Relaxed point defects in Al4In4SbAs7 (P2)

Each is one defect in a periodic cell, named by the atoms that it adds and removes. Nearby atoms may have rearranged, and its site needn't be the most stable one. Unless it was free, the lattice is the bulk crystal's, which may come from another functional.

One interstitial H atom (Al16As28HIn16Sb4, charge +1), loosely relaxed in r2SCAN+rVV10:
65
Lattice="0.002 0 11.8649 -11.8004 0 5.8893 0.001 -11.8571 5.9324" pbc="T T T"
Al -1.526 -5.98 4.349
Al -4.419 -2.97 4.441
Al -1.524 -0.091 4.364
As -3.064 -7.349 5.717
As -2.98 -1.484 5.769
As -5.886 -4.263 5.91
As -8.791 -1.475 6.075
In -1.904 -9.117 7.197
In -4.484 -5.886 7.411
Al -7.335 -2.96 7.391
In -1.517 -2.894 7.451
Al -10.218 -0.062 7.492
H -0.212 -8.135 7.971
As -8.778 -4.435 8.729
As -11.787 -1.362 8.842
As -5.883 -7.561 8.893
As -5.877 -1.635 8.877
As -2.993 -4.433 9.015
As -3.053 -10.427 9.089
In -10.236 -8.791 10.292
Al -1.622 -6 10.292
In -10.228 -2.898 10.311
Al -1.554 -0.073 10.283
In -7.339 -11.847 10.381
Al -4.473 -8.892 10.397
In -7.329 -5.903 10.371
Al -4.437 -2.97 10.369
As -2.999 -7.436 11.706
As -2.981 -1.493 11.694
Sb -11.752 -10.548 11.797
Sb -11.777 -4.607 11.831
As -5.874 -4.285 11.841
As -5.894 -10.228 11.858
As -8.767 -7.409 11.993
As -8.77 -1.48 11.997
In -4.433 -11.847 13.322
Al -7.332 -8.903 13.317
In -4.437 -5.91 13.318
Al -7.304 -2.953 13.31
In -4.474 -0.036 13.315
In -1.524 -8.843 13.39
Al -10.106 -5.892 13.371
In -1.522 -2.934 13.358
Al -10.205 -0.05 13.392
As -8.762 -10.375 14.668
As -8.727 -4.386 14.688
As -5.901 -7.552 14.793
As -5.888 -1.643 14.834
As -11.778 -1.325 14.779
As -11.582 -7.134 14.926
As -2.991 -10.368 14.967
As -2.981 -4.447 14.959
In -10.24 -2.876 16.239
In -7.313 -11.853 16.307
In -10.129 -8.864 16.321
Al -4.475 -8.897 16.269
In -7.31 -5.904 16.309
Sb -11.779 -10.535 17.75
Sb -11.775 -4.637 17.709
As -5.874 -10.217 17.783
As -8.722 -7.396 17.967
Al -7.308 -8.911 19.276
Al -10.204 -5.978 19.32
As -8.777 -10.366 20.609
As -11.782 -7.254 20.702

One interstitial H atom (Al16As28HIn16Sb4, charge -1), loosely relaxed in r2SCAN+rVV10:
65
Lattice="0.002 0 11.8649 -11.8004 0 5.8893 0.001 -11.8571 5.9324" pbc="T T T"
As -0.022 -1.362 2.98
Al -1.515 -5.962 4.409
Al -4.464 -2.976 4.426
Al -1.597 -0.072 4.361
As -2.999 -7.433 5.727
As -3.022 -1.5 5.764
Sb -0.022 -10.546 5.928
As -5.893 -4.28 5.928
As -8.813 -1.491 6.021
In -4.431 -5.934 7.354
Al -7.36 -2.952 7.363
In -1.514 -2.965 7.39
Al -10.258 -0.105 7.448
In -1.591 -8.852 7.458
As -8.822 -4.417 8.678
As -5.888 -7.582 8.825
As -0.065 -7.301 8.915
As -5.905 -1.629 8.856
As -0.024 -1.358 8.879
As -3.059 -10.388 9.039
As -3.019 -4.443 9.008
In -10.313 -8.891 10.185
Al -1.605 -5.996 10.283
In -7.312 -5.877 10.255
In -10.331 -2.994 10.338
Al -4.468 -2.974 10.345
Al -1.582 -0.072 10.278
In -7.371 -0.008 10.344
In -7.333 -11.793 10.4
Al -4.537 -8.933 10.399
As -8.803 -7.423 11.721
As -3.045 -7.429 11.666
As -3.02 -1.497 11.681
Sb -0.018 -4.616 11.846
As -5.904 -4.291 11.829
Sb -0.035 -10.56 11.887
As -6.031 -10.11 11.948
Sb -11.674 -4.774 11.973
As -8.814 -1.522 11.953
In -4.506 -11.81 13.264
In -4.441 -5.914 13.31
Al -7.353 -2.965 13.306
In -1.589 -8.829 13.367
In -1.559 -2.91 13.378
Al -10.245 -0.11 13.365
Al -7.62 -8.658 13.47
Al -9.926 -6.34 13.604
H -8.862 -7.459 14.458
As -8.863 -10.42 14.669
As -8.764 -4.432 14.662
As -5.874 -7.536 14.813
As -0.034 -7.253 14.785
As -5.917 -1.626 14.815
As -3.027 -10.392 14.941
As -2.992 -4.452 14.975
In -10.303 -8.858 16.233
In -10.269 -2.918 16.205
Al -4.462 -8.915 16.279
In -7.323 -5.902 16.301
As -5.919 -10.229 17.748
As -8.805 -7.426 17.891
In -4.476 -11.856 19.234
Al -7.367 -8.907 19.218
Al -10.23 -6.003 19.29
As -8.795 -10.421 20.538

One interstitial H atom (Al16As28HIn16Sb4, atomic moments summing to 0.5 μB), loosely relaxed in r2SCAN+rVV10:
65
Lattice="0.002 0 11.8649 -11.8004 0 5.8893 0.001 -11.8571 5.9324" pbc="T T T"
As -0.013 -1.352 2.981
Al -1.533 -5.953 4.424
Al -4.446 -2.953 4.434
Al -1.561 -0.037 4.367
As -3.033 -7.412 5.731
As -2.974 -1.495 5.765
Sb -0.008 -10.533 5.929
As -5.894 -4.266 5.913
As -8.808 -1.479 6.044
In -1.624 -8.858 7.42
In -4.456 -5.907 7.37
In -1.489 -2.958 7.396
Al -7.352 -2.95 7.376
Al -10.246 -0.08 7.458
As -8.807 -4.407 8.731
As -0.03 -1.288 8.839
As -5.894 -7.559 8.86
As -0.197 -7.227 8.869
As -5.909 -1.612 8.867
As -3.039 -10.386 9.03
As -3.037 -4.403 9.003
In -10.277 -8.834 10.254
In -7.332 -5.89 10.331
Al -1.659 -5.94 10.314
Al -1.584 -0.034 10.275
In -7.346 -11.835 10.367
Al -4.479 -8.899 10.37
In -10.312 -2.948 10.357
Al -4.475 -2.945 10.356
As -3.05 -7.403 11.707
As -3.012 -1.474 11.68
Sb -0.011 -4.584 11.839
As -5.897 -4.282 11.843
As -5.901 -10.228 11.855
As -8.762 -7.452 11.887
Sb -11.662 -4.774 11.972
As -8.798 -1.495 11.972
In -4.435 -11.852 13.303
Al -7.373 -8.885 13.306
In -4.462 -5.9 13.347
Al -7.334 -2.943 13.31
Al -10.215 -0.03 13.339
In -1.531 -8.792 13.355
In -1.559 -2.891 13.379
Al -9.966 -6.282 13.689
As -8.812 -10.401 14.642
As -8.786 -4.363 14.679
As -5.929 -7.547 14.799
H -9.101 -7.306 14.76
As -0.011 -7.227 14.82
As -5.893 -1.622 14.807
As -3.001 -10.348 14.925
As -2.986 -4.439 14.982
In -10.177 -8.643 16.083
In -10.287 -2.841 16.203
In -7.36 -11.839 16.286
Al -4.475 -8.882 16.26
In -7.361 -5.883 16.296
Sb -11.752 -10.451 17.684
As -5.907 -10.209 17.752
As -8.789 -7.383 17.95
In -4.469 -11.838 19.232
Al -7.346 -8.89 19.241
Al -10.229 -5.953 19.321
As -8.787 -10.377 20.575
